Relaxed structures from a DFT study of these cases:
- a Ga vacancy with added H near the interface of amorphous HfO2 on amorphous InGa3Zn2O8
- a Ga vacancy near the interface of amorphous HfO2 on amorphous InGa3Zn2O8

They can include metastable forms and reference structures, such as a clean host or a free molecule. Learned potentials proposed many of the starting structures, and made any amorphous part.

A periodic cell (Ga29Hf40In10O160Zn20, charge -1), relaxed in r2SCAN:
259
Lattice="11 0 0 0 11 0 0 0 25.96" pbc="T T T"
O 6.335 8.388 0.017
Ga 0.881 4.817 0.252
O 0.664 1.337 0.365
Ga 1.877 9.348 0.594
O 4.392 10.998 0.678
O 4.579 5.745 0.75
O 0.52 8.119 0.876
O 3.523 8.468 0.929
Zn 4.87 1.902 0.991
O 10.341 5.847 0.988
In 9.739 2.471 1.093
O 7.772 9.966 1.316
O 1.909 5.556 1.685
O 7.251 5.879 1.723
Zn 7.368 0.856 1.755
Zn 7.145 7.999 1.791
In 9.861 9.822 1.833
O 1.136 10.409 1.955
Ga 1.473 1.344 2.085
O 3.23 2.063 2.126
Zn 5.799 4.575 2.073
Ga 4.595 9.816 2.125
O 6.315 2.646 2.204
O 0.659 3.123 2.301
Ga 0.608 6.825 2.299
O 9.072 7.793 2.38
O 9.421 0.885 2.463
In 3.581 6.778 2.493
O 8.992 3.774 2.619
Zn 2.703 3.873 2.64
Ga 8.959 5.674 2.58
O 5.332 8.131 2.871
O 5.888 0.095 3.016
O 1.837 7.921 3.146
O 4.322 4.857 3.342
O 3.448 10.287 3.493
O 10.691 5.86 3.593
Zn 4.23 1.135 3.673
Zn 7.628 2.951 3.727
Ga 1.622 9.748 3.732
Ga 0.199 4.103 3.837
O 1.259 0.904 4.01
O 10.373 9.699 3.974
O 8.248 6.093 4.345
In 10.173 0.849 4.514
In 9.108 8.02 4.534
O 1.963 4.144 4.581
Ga 6.833 10.798 4.566
Ga 5.575 7.972 4.725
O 7.192 9.027 4.737
O 3.623 6.819 4.798
O 8.108 1.145 4.919
O 3.954 2.344 5.092
O 10.349 3.048 5.068
Ga 3.588 4.941 5.132
O 6.865 3.619 5.343
O 1.679 9.31 5.542
In 2.056 1.828 5.741
Ga 7.359 5.32 5.731
O 6.071 6.622 5.833
Ga 2.845 8.006 5.948
O 5.921 0.532 5.99
O 4.608 8.852 6.178
Zn 5.283 2.925 6.365
O 10.906 0.436 6.491
O 9.793 7.985 6.471
Zn 0.068 9.413 6.606
Ga 7.632 1.413 6.788
Ga 10.494 3.563 6.845
O 4.209 4.55 6.832
Ga 4.68 10.558 6.954
O 3.028 0.379 7.06
O 1.164 2.878 7.265
O 10.554 5.264 7.463
O 7.987 5.472 7.485
O 2.183 7.27 7.462
Zn 5.956 7.561 7.464
O 9.162 2.484 7.598
O 8.389 10.856 7.588
Ga 9.254 6.845 7.822
O 6.542 2.452 7.882
Ga 9.989 0.733 8.089
Zn 1.021 5.947 8.388
O 7.596 8.019 8.472
O 0.495 9.863 8.533
O 5.672 10.504 8.493
Ga 2.151 10.687 8.543
Ga 4.331 4.667 8.749
Zn 2.116 2.789 8.85
O 4.832 7.069 8.912
Ga 7.432 9.861 8.936
In 7.791 3.961 9.009
O 3.41 9.418 8.992
O 4.066 2.829 9.113
Ga 3.082 7.521 9.066
Zn 5.763 1.412 9.313
O 10.448 7.211 9.257
O 2.676 5.452 9.414
O 5.965 4.84 9.543
O 2.172 0.938 9.82
O 10.221 0.921 9.856
Ga 0.245 8.828 10.046
O 7.575 0.344 10.129
In 6.487 6.844 10.255
O 1.816 7.751 10.348
Ga 4.578 9.903 10.345
O 1.54 3.297 10.643
O 6.264 9.07 10.629
O 8.477 3.046 10.725
O 8.195 5.671 10.666
O 9.183 8.914 10.717
O 4.921 0.659 10.906
Zn 0.697 1.543 10.94
Ga 8.943 1.341 11.203
In 3.508 2.204 11.176
Ga 2.122 4.989 11.299
In 9.727 6.837 11.304
O 3.785 4.197 11.709
Ga 7.031 10.492 11.725
O 0.495 5.769 11.811
O 0.61 9.235 11.848
O 3.716 9.214 11.945
O 8.839 9.686 11.931
Zn 8.05 4.163 12.237
O 5.799 6.725 12.21
Ga 2.139 8.175 12.215
O 10.59 1.167 12.48
O 7.732 1.017 12.661
Ga 4.957 5.17 12.691
O 2.938 6.493 12.696
O 2.573 1.198 12.763
Zn 10.481 10.225 13.017
O 6.347 3.988 13.101
Zn 5.308 8.372 13.062
O 5.864 10.265 13.164
Zn 3.748 10.721 13.231
O 9.7 6.975 13.349
O 1.091 3.665 13.421
O 9.332 4.275 13.722
Hf 0.059 5.358 13.784
Hf 1.045 1.847 13.965
O 1.92 8.287 14.185
Hf 6.778 0.701 14.466
O 4.417 5.079 14.535
Zn 8.475 6.62 14.767
Hf 3.269 6.76 14.772
O 5.025 1.865 14.916
O 4.987 7.892 14.916
O 0.236 10.649 14.881
O 3.099 10.472 15.023
Hf 5.889 3.754 15.118
O 8.298 10.641 15.141
O 10.367 2.175 15.183
O 1.579 5.642 15.224
O 7.585 2.447 15.292
O 7.335 5.156 15.646
O 2.249 2.005 15.674
O 10.063 5.675 15.719
O 5.651 10.488 15.729
Hf 9.125 3.768 15.766
Hf 1.593 9.384 15.887
Hf 9.72 0.515 16.063
O 7.937 7.861 16.095
Hf 4.075 0.691 16.334
Hf 6.148 8.712 16.523
O 2.729 7.662 16.642
O 0.008 7.98 16.653
O 10.989 3.826 17.04
Hf 0.66 6.094 16.983
O 5.493 3.906 17.131
Hf 1.801 2.964 17.341
O 5.446 6.999 17.521
O 10.287 10.221 17.507
O 2.519 10.455 17.497
O 5.733 1.054 17.701
O 8.444 4.117 17.69
Hf 9.181 8.376 17.693
O 9.387 1.647 17.793
Hf 6.85 5.476 17.806
O 7.569 9.63 17.908
O 3.446 1.972 18.043
O 2.206 4.875 17.965
O 5.046 9.437 18.203
Hf 3.706 7.902 18.458
O 0.909 1.675 18.587
O 8.258 6.751 18.631
Hf 5.29 2.749 18.832
O 10.75 5.652 18.845
Hf 10.011 3.513 18.863
O 1.67 7.486 19.027
Hf 10.071 0.328 19.199
Hf 6.4 10.829 19.219
Hf 2.655 0.411 19.359
O 6.176 4.635 19.536
O 10.135 8.33 19.536
O 3.846 6.317 19.688
O 6.922 1.984 19.811
Hf 1.761 5.573 19.909
O 4.577 0.852 20.073
O 3.168 9.376 20.064
O 0.797 10.643 20.069
O 8.382 10.721 20.122
O 0.761 3.818 20.251
O 8.886 4.444 20.266
O 9.857 1.994 20.429
Hf 9.46 6.439 20.397
O 4.191 3.385 20.468
Hf 0.964 8.681 20.548
O 6.146 9.727 21.012
O 2.304 1.562 21.151
Hf 7.556 3.245 21.247
Hf 4.741 5.25 21.23
O 0.401 6.698 21.27
O 8.055 7.647 21.288
Hf 0.517 2.284 21.53
O 2.642 5.523 21.75
Hf 8.121 9.589 21.808
Hf 4.357 9.012 21.866
O 10.301 9.43 21.937
Hf 4.187 1.95 22.001
O 5.29 7.153 22.012
O 6.633 4.871 22.053
O 2.302 8.36 22.166
O 6.2 2.116 22.506
O 9.142 5.7 22.45
O 4.17 10.919 22.539
O 8.681 2.826 22.915
O 4.234 3.947 22.937
Hf 7.265 6.655 22.938
O 0.467 3.482 23.115
Hf 1.647 6.688 23.092
O 0.441 0.917 23.245
O 7.263 8.664 23.517
O 8.703 10.745 23.484
Hf 10.685 10.123 23.741
Hf 9.649 4.385 23.869
O 3.185 1.693 24.049
O 0.364 8.172 23.979
O 4.33 8.903 24.013
Hf 7.128 2.188 24.382
O 3.141 6.346 24.416
O 0.34 5.766 24.542
O 5.834 5.956 24.483
Hf 3.957 10.842 24.578
O 6.109 0.295 24.656
Hf 1.285 2.187 24.655
O 8.541 6.523 24.73
Hf 4.167 4.475 24.81
O 1.981 10.258 24.982
O 8.052 3.908 25.08
Hf 7.538 9.954 25.151
O 5.467 3.001 25.414
Hf 10.233 7.338 25.413
Hf 4.684 7.452 25.366
O 10.682 3.494 25.522
O 2.349 3.821 25.497
O 9.635 9.397 25.497
Zn 7.245 5.482 25.824
O 8.225 1.282 25.889

A periodic cell (Ga29Hf40In10O160Zn20, charge +2, net moment 1 μB), relaxed in r2SCAN:
259
Lattice="11 0 0 0 11 0 0 0 25.96" pbc="T T T"
Ga 0.882 4.866 0.203
O 0.612 1.331 0.347
Ga 1.825 9.355 0.534
O 4.296 0.005 0.656
O 4.516 5.751 0.72
O 0.617 7.994 0.771
O 10.269 5.834 0.943
O 3.468 8.473 0.9
Zn 4.764 1.907 0.992
In 9.716 2.466 1.068
O 7.676 9.982 1.325
Zn 7.264 0.871 1.72
O 1.828 5.519 1.699
O 7.18 5.879 1.682
Zn 7.094 7.979 1.767
In 9.772 9.862 1.806
O 1.014 10.367 1.896
Ga 1.378 1.307 2.098
O 6.219 2.637 2.137
Zn 5.708 4.595 2.069
Ga 4.504 9.786 2.083
O 3.138 2.033 2.159
Ga 0.486 6.786 2.275
O 9.068 7.81 2.276
O 0.566 3.045 2.353
In 3.445 6.795 2.444
O 9.311 0.894 2.455
Ga 8.89 5.607 2.497
O 8.89 3.727 2.561
Zn 2.611 3.846 2.674
O 5.233 8.087 2.825
O 5.742 0.079 2.995
O 1.667 7.877 3.173
O 4.223 4.915 3.352
O 3.316 10.153 3.446
Zn 7.546 2.858 3.624
O 10.561 5.801 3.559
Zn 3.987 0.997 3.683
Ga 1.462 9.694 3.7
Ga 0.132 4.066 3.868
O 10.301 9.67 3.948
O 1.155 0.775 4.031
O 8.117 6.097 4.216
In 9.052 7.974 4.427
In 10.063 0.812 4.47
O 1.87 4.248 4.543
Ga 6.72 10.672 4.474
Ga 5.451 7.908 4.667
O 7.094 8.908 4.669
O 3.438 6.928 4.835
O 7.997 1 4.928
O 10.232 2.95 5.027
O 6.596 3.56 5.105
Ga 3.41 5.084 5.104
O 3.646 1.895 5.287
Ga 7.176 5.226 5.473
O 1.62 9.44 5.584
O 5.847 6.453 5.684
O 5.889 0.235 6.022
In 1.853 1.197 6.025
Ga 2.738 8.098 6.042
Zn 5.028 2.888 6.082
O 4.55 8.745 6.274
O 9.678 7.952 6.388
O 10.745 0.31 6.514
Zn 10.995 9.316 6.654
Ga 7.465 1.125 6.761
Ga 10.414 3.391 6.795
O 4.014 4.506 6.751
Ga 4.726 10.395 7.128
O 10.531 5.143 7.198
O 7.946 5.22 7.176
Zn 5.618 7.303 7.348
O 0.938 2.523 7.407
O 3.043 0.076 7.468
O 6.252 2.308 7.555
O 9.019 2.344 7.588
Ga 9.139 6.626 7.567
O 1.994 7.546 7.634
O 8.286 10.789 7.829
Ga 9.94 0.636 8.193
Zn 0.817 6.031 8.22
O 7.372 7.576 8.239
In 7.535 3.718 8.522
Ga 4.054 4.678 8.617
O 5.752 10.204 8.638
O 0.367 9.941 8.694
O 4.479 6.795 8.812
Ga 7.465 9.359 8.788
O 10.248 7.03 8.993
Ga 2.174 10.443 8.954
Zn 1.639 2.639 9.121
Zn 5.404 1.755 9.162
O 3.637 2.881 9.161
O 5.811 4.662 9.313
Ga 2.825 7.503 9.33
O 2.373 5.46 9.403
O 3.39 9.275 9.688
Ga 10.681 8.591 9.878
O 9.896 1.029 10.045
O 1.904 0.85 10.109
In 6.221 6.615 10.063
O 8.921 9.284 10.084
O 7.23 2.408 10.151
O 1.335 7.792 10.492
O 6.492 8.707 10.5
Ga 4.958 9.901 10.575
O 4.989 0.75 10.679
O 7.867 5.237 10.7
O 0.86 3.385 10.777
Ga 8.289 1.128 10.95
Zn 0.398 0.26 11.132
Ga 1.953 4.819 11.124
In 3.427 1.949 11.228
O 10.058 5.181 11.173
O 9.047 5.924 11.263
O 3.499 3.979 11.683
Ga 7.953 9.098 11.654
Zn 7.247 3.593 11.802
O 10.963 9.448 11.82
O 5.151 6.577 11.854
O 7.644 10.859 12.157
In 10.48 2.928 12.36
Ga 1.078 7.901 12.358
O 4.812 9.491 12.37
O 8.471 2.193 12.493
O 1.679 5.998 12.483
Ga 4.689 5.008 12.573
O 3.048 0.923 12.938
O 0.173 1.056 12.905
O 7.769 7.968 13.024
O 5.976 3.845 13.131
Zn 5.802 8.001 13.089
O 10.669 7.272 13.449
Zn 10.36 10.237 13.481
Zn 3.558 10.116 13.587
O 1.161 3.431 13.686
O 9.62 4.323 13.698
O 2.335 8.419 13.671
Hf 0.346 5.38 13.969
Hf 7.423 0.838 14.131
Hf 1.786 1.569 14.312
O 4.153 5.323 14.344
Zn 9.03 7.499 14.462
O 8.903 10.656 14.724
Hf 3.283 7.098 14.828
O 5.811 1.915 14.943
O 5.089 7.958 14.903
O 0.494 10.619 15.004
Hf 5.249 3.823 15.204
O 6.177 10.533 15.226
O 8.611 2.137 15.282
O 1.709 5.833 15.363
O 3.057 10.762 15.404
O 3.288 2.61 15.533
O 7.009 4.935 15.591
O 10.029 5.86 15.632
Hf 8.837 4.166 15.683
O 0.738 1.811 16.05
Hf 9.999 0.821 16.117
O 8.072 7.95 16.054
Hf 4.694 0.711 16.288
Hf 6.258 8.833 16.416
Hf 1.389 9.508 16.428
O 2.789 7.934 16.588
O 10.988 7.999 16.759
O 10.996 3.985 16.975
Hf 0.578 6.045 17.062
O 5.256 4.018 17.192
Hf 1.936 2.959 17.258
O 10.351 10.335 17.481
O 8.433 4.273 17.647
O 5.516 7.254 17.583
O 4.866 9.87 17.583
O 6.066 1.238 17.687
Hf 6.783 5.585 17.827
Hf 9.152 8.457 17.779
O 3.549 1.785 17.942
O 9.547 1.751 17.886
O 7.528 9.699 17.935
O 2.165 4.868 17.991
O 2.18 10.18 18.02
Hf 3.711 8.165 18.478
O 8.234 6.833 18.634
O 1.097 1.847 18.737
Hf 5.318 2.829 18.891
Hf 10.081 3.611 18.852
O 10.746 5.762 18.884
O 1.719 7.607 19.042
Hf 6.577 0.045 19.32
Hf 10.202 0.422 19.286
Hf 2.764 0.533 19.46
O 6.133 4.755 19.484
O 3.873 6.461 19.643
O 10.138 8.443 19.564
O 7.018 2.11 19.851
Hf 1.814 5.684 19.92
O 4.739 0.977 20.05
O 3.498 9.484 20.074
O 8.485 10.825 20.146
O 8.867 4.506 20.187
O 0.737 3.971 20.311
O 0.864 10.78 20.259
Hf 9.469 6.463 20.448
O 9.915 2.091 20.455
O 4.196 3.461 20.461
Hf 0.93 8.771 20.59
O 6.243 9.801 20.962
O 2.418 1.648 21.203
Hf 4.756 5.348 21.201
Hf 7.676 3.303 21.34
O 0.412 6.784 21.273
O 8.101 7.685 21.315
Hf 0.604 2.369 21.529
O 2.685 5.618 21.737
Hf 8.185 9.627 21.845
Hf 4.457 9.077 21.893
O 6.651 4.915 22.008
O 5.343 7.203 22.007
O 10.326 9.476 21.961
Hf 4.255 2.059 22.08
O 2.343 8.442 22.107
O 9.145 5.659 22.41
O 6.267 2.174 22.521
O 4.265 10.994 22.537
O 4.265 4.016 22.924
Hf 7.272 6.68 22.944
O 8.736 2.836 22.982
O 0.499 3.527 23.132
Hf 1.668 6.776 23.095
O 0.459 0.971 23.219
O 7.264 8.71 23.498
O 8.729 10.77 23.509
Hf 10.727 10.188 23.781
Hf 9.667 4.426 23.917
O 3.2 1.743 24.047
O 0.357 8.218 23.959
O 4.306 8.939 24.022
Hf 7.124 2.212 24.43
O 3.138 6.381 24.398
O 0.344 5.81 24.516
O 5.829 5.981 24.464
Hf 3.935 10.876 24.567
O 6.085 0.32 24.678
Hf 1.279 2.212 24.662
O 8.549 6.493 24.682
Hf 4.159 4.501 24.824
O 1.92 10.298 24.93
O 8.073 3.903 25.136
Hf 7.522 9.992 25.159
O 5.442 3.017 25.411
Hf 10.218 7.376 25.4
Hf 4.671 7.472 25.362
O 10.702 3.512 25.526
O 2.348 3.844 25.494
O 9.642 9.427 25.533
Zn 7.221 5.483 25.796
O 8.218 1.249 25.88
O 6.334 8.393 25.94

A periodic cell (Ga29Hf40In10O160Zn20, net moment 1 μB), relaxed in r2SCAN:
259
Lattice="11 0 0 0 11 0 0 0 25.96" pbc="T T T"
O 6.338 8.397 0.01
Ga 0.878 4.822 0.259
O 0.655 1.342 0.353
Ga 1.872 9.355 0.579
O 4.37 0.008 0.676
O 4.575 5.751 0.744
O 0.532 8.113 0.864
O 3.518 8.475 0.923
Zn 4.859 1.91 0.995
O 10.334 5.851 0.983
In 9.731 2.481 1.081
O 7.761 9.978 1.316
Zn 7.356 0.867 1.747
O 1.905 5.568 1.684
O 7.245 5.894 1.719
Zn 7.144 8.01 1.788
In 9.854 9.835 1.817
O 1.127 10.415 1.937
Ga 1.462 1.355 2.073
O 3.22 2.073 2.128
Zn 5.795 4.591 2.072
Ga 4.585 9.819 2.117
O 6.304 2.659 2.196
O 0.658 3.134 2.285
Ga 0.598 6.832 2.296
O 9.414 0.894 2.448
O 9.075 7.809 2.369
In 3.569 6.799 2.477
O 8.983 3.784 2.6
Ga 8.953 5.683 2.568
Zn 2.709 3.883 2.652
O 5.333 8.139 2.859
O 5.866 0.104 3.004
O 1.816 7.924 3.156
O 4.326 4.891 3.35
O 3.433 10.265 3.492
O 10.672 5.871 3.585
Zn 4.186 1.114 3.67
Zn 7.628 2.954 3.7
Ga 1.592 9.751 3.716
Ga 0.205 4.119 3.818
O 1.243 0.894 3.997
O 10.373 9.709 3.963
O 8.242 6.111 4.336
In 10.16 0.847 4.494
In 9.118 8.029 4.525
Ga 6.824 10.792 4.537
O 1.955 4.24 4.55
Ga 5.574 7.969 4.712
O 7.191 9.027 4.731
O 3.64 6.893 4.793
O 8.096 1.149 4.886
O 10.352 3.033 5.024
O 3.875 2.281 5.111
Ga 3.557 5.019 5.115
O 6.866 3.618 5.324
O 1.671 9.362 5.544
Ga 7.355 5.325 5.71
In 2.007 1.702 5.793
O 6.061 6.617 5.823
Ga 2.868 8.086 5.938
O 5.916 0.534 5.966
O 4.642 8.867 6.212
Zn 5.241 2.954 6.272
O 10.925 0.455 6.506
O 9.789 8.027 6.476
Ga 7.586 1.444 6.735
Zn 0.087 9.428 6.661
Ga 10.485 3.574 6.783
O 4.198 4.578 6.788
Ga 4.708 10.572 6.97
O 3.035 0.337 7.128
O 1.151 2.899 7.239
O 10.551 5.303 7.315
O 9.118 2.543 7.545
O 7.977 5.491 7.469
O 2.202 7.37 7.467
Zn 5.954 7.546 7.458
O 8.374 10.921 7.563
O 6.49 2.478 7.827
Ga 9.266 6.842 7.787
Ga 9.959 0.819 8.061
Zn 1.065 5.947 8.153
O 7.586 8.036 8.467
O 5.696 10.598 8.524
O 0.531 9.8 8.607
Ga 2.179 10.623 8.617
Ga 4.335 4.736 8.683
Zn 2.075 2.725 8.833
O 4.798 6.955 8.869
Ga 7.43 9.883 8.882
In 7.76 3.937 8.951
O 4.006 2.901 9.114
Ga 3.088 7.546 9.093
O 3.485 9.405 9.074
Zn 5.544 1.549 9.211
O 10.494 7.149 9.229
O 2.606 5.426 9.294
O 5.945 4.805 9.545
O 2.25 0.917 9.848
O 10.279 1.097 9.789
Ga 0.286 8.748 10.119
O 7.854 0.057 10.239
In 6.487 6.823 10.239
O 1.874 7.69 10.442
Ga 4.644 9.993 10.412
O 1.469 3.246 10.613
O 8.185 5.563 10.557
O 6.253 9.026 10.638
O 8.287 2.945 10.694
O 4.974 0.776 10.888
O 9.287 8.649 10.92
Zn 0.771 1.4 10.971
Ga 2.049 4.933 11.074
Ga 8.975 1.328 11.181
In 3.52 2.272 11.217
In 9.793 6.571 11.201
O 3.674 4.302 11.714
Ga 7.227 10.28 11.802
O 0.647 5.819 11.899
O 0.725 9.338 11.852
O 3.748 9.309 11.98
Zn 7.842 4.133 12.132
O 5.925 6.7 12.231
O 8.884 9.287 12.198
Ga 2.214 8.236 12.286
O 10.594 1.111 12.454
O 7.834 0.9 12.681
Ga 4.832 5.293 12.73
O 2.591 1.227 12.778
O 3.233 6.696 12.837
Zn 5.304 8.336 13.038
Zn 10.482 10.196 13.019
O 6.208 4.001 13.078
O 5.926 10.224 13.153
O 9.5 6.534 13.27
Zn 3.793 10.764 13.281
O 1.03 3.564 13.457
O 9.306 4.257 13.572
Hf 0.187 5.269 13.823
Hf 1.042 1.728 14.013
O 1.854 8.27 14.242
Hf 6.777 0.679 14.44
O 4.401 5.099 14.614
Zn 8.391 6.597 14.798
O 5.008 1.845 14.896
Hf 3.336 6.825 14.879
O 5.057 7.916 14.937
O 0.228 10.694 14.874
O 3.055 10.483 15.034
O 10.306 2.195 15.147
Hf 5.849 3.735 15.106
O 7.572 2.451 15.247
O 1.62 5.638 15.246
O 8.261 10.623 15.198
O 7.337 5.119 15.638
O 10.068 5.606 15.646
O 2.223 1.997 15.698
O 5.625 10.491 15.723
Hf 9.078 3.757 15.83
Hf 1.562 9.4 15.939
Hf 9.692 0.528 16.07
O 7.952 7.86 16.101
Hf 4.072 0.685 16.358
Hf 6.169 8.743 16.546
O 10.986 7.935 16.649
O 2.746 7.75 16.686
O 10.978 3.82 17.049
Hf 0.623 6.047 16.988
O 5.494 3.904 17.13
Hf 1.803 2.969 17.366
O 5.447 7.013 17.524
O 10.351 10.228 17.478
O 2.531 10.483 17.515
O 5.733 1.06 17.703
O 8.435 4.111 17.706
Hf 9.191 8.381 17.711
O 9.375 1.648 17.787
Hf 6.823 5.486 17.821
O 7.602 9.657 17.912
O 2.188 4.896 17.96
O 3.448 1.986 18.056
O 5.073 9.453 18.224
Hf 3.714 7.932 18.498
O 0.898 1.686 18.593
O 8.258 6.752 18.623
Hf 5.294 2.757 18.84
O 10.738 5.66 18.846
Hf 10.022 3.51 18.895
O 1.675 7.509 19.052
Hf 10.085 0.323 19.195
Hf 6.415 10.852 19.24
Hf 2.668 0.425 19.384
O 6.171 4.653 19.534
O 10.133 8.35 19.542
O 3.842 6.318 19.689
O 6.931 1.996 19.812
Hf 1.76 5.595 19.92
O 4.59 0.868 20.08
O 3.183 9.398 20.078
O 0.804 10.653 20.075
O 8.397 10.736 20.13
O 0.76 3.827 20.243
O 8.884 4.447 20.269
O 9.868 1.99 20.426
Hf 9.454 6.446 20.41
O 4.199 3.397 20.475
Hf 0.962 8.695 20.573
O 6.156 9.747 21.023
O 2.31 1.581 21.152
Hf 4.735 5.261 21.245
Hf 7.554 3.252 21.265
O 0.396 6.705 21.271
O 8.055 7.658 21.285
Hf 0.519 2.289 21.54
O 2.638 5.53 21.754
Hf 8.132 9.6 21.817
Hf 4.366 9.027 21.883
O 10.312 9.439 21.944
Hf 4.189 1.969 22.017
O 5.292 7.165 22.011
O 6.631 4.88 22.052
O 2.307 8.366 22.17
O 9.139 5.707 22.442
O 6.202 2.125 22.509
O 4.17 10.936 22.542
O 8.683 2.837 22.919
O 4.235 3.96 22.943
Hf 7.265 6.666 22.939
O 0.466 3.499 23.111
Hf 1.646 6.694 23.105
O 0.444 0.931 23.238
O 7.271 8.673 23.518
O 8.711 10.753 23.489
Hf 10.697 10.134 23.753
Hf 9.645 4.402 23.877
O 3.183 1.707 24.049
O 0.361 8.178 23.978
O 4.33 8.917 24.016
Hf 7.123 2.196 24.391
O 3.143 6.357 24.416
O 0.339 5.773 24.544
O 5.836 5.965 24.48
Hf 3.949 10.855 24.58
O 6.102 0.303 24.658
Hf 1.281 2.204 24.653
O 8.545 6.514 24.722
Hf 4.164 4.484 24.822
O 1.967 10.264 24.965
O 8.053 3.909 25.092
Hf 7.537 9.968 25.153
O 5.462 3.007 25.416
Hf 10.23 7.345 25.415
Hf 4.688 7.462 25.364
O 10.681 3.503 25.516
O 2.347 3.83 25.499
O 9.637 9.405 25.503
Zn 7.242 5.487 25.823
O 8.221 1.28 25.883
